Relaxed point defects in FeNiP6 (Pna21)

Each is one defect in a periodic cell, named by the atoms that it adds and removes. Nearby atoms may have rearranged, and its site needn't be the most stable one. Unless it was free, the lattice is the bulk crystal's, which may come from another functional.

One interstitial He atom (Fe4HeNi4P24), relaxed in r2SCAN with the lattice free:
33
Lattice="0.0052 -0.0068 14.5581 -0.0064 -5.5704 -14.5556 5.5716 0.0079 -14.5561" pbc="T T T"
P 5.296 -5.214 -23.906
P 3.831 -4.817 -21.295
Ni 3.104 -5.495 -19.124
P 5.213 -4.998 -18.627
P 5.274 -2.434 -17.045
P 3.144 -4.936 -15.074
Fe 5.222 -5.485 -14.623
P 4.537 -2.034 -14.044
P 4.588 -4.836 -12.59
P 1.834 -3.465 -12.569
Ni 5.255 -2.706 -11.862
P 3.149 -2.227 -11.346
P 3.109 -5.248 -9.759
P 2.563 -3.211 -9.326
P 5.208 -2.169 -7.784
P 2.449 -0.607 -7.711
Fe 3.13 -2.711 -7.322
P 1.027 -3.518 -6.752
P 3.74 -2.083 -5.28
Ni 0.317 -2.847 -4.574
P 2.428 -3.341 -4.07
P 2.49 -0.327 -2.49
P 3.03 -2.414 -2.065
P 0.362 -3.399 -0.511
Fe 2.439 -2.846 -0.058
P 1.754 -0.724 0.509
Ni 2.463 -0.045 2.682
P 0.323 -0.531 3.119
P 0.271 -3.197 4.784
He 1.425 -1.315 4.921
Fe 0.357 -0.069 7.236
P 0.952 -0.699 9.272
P 0.246 -0.361 12.487
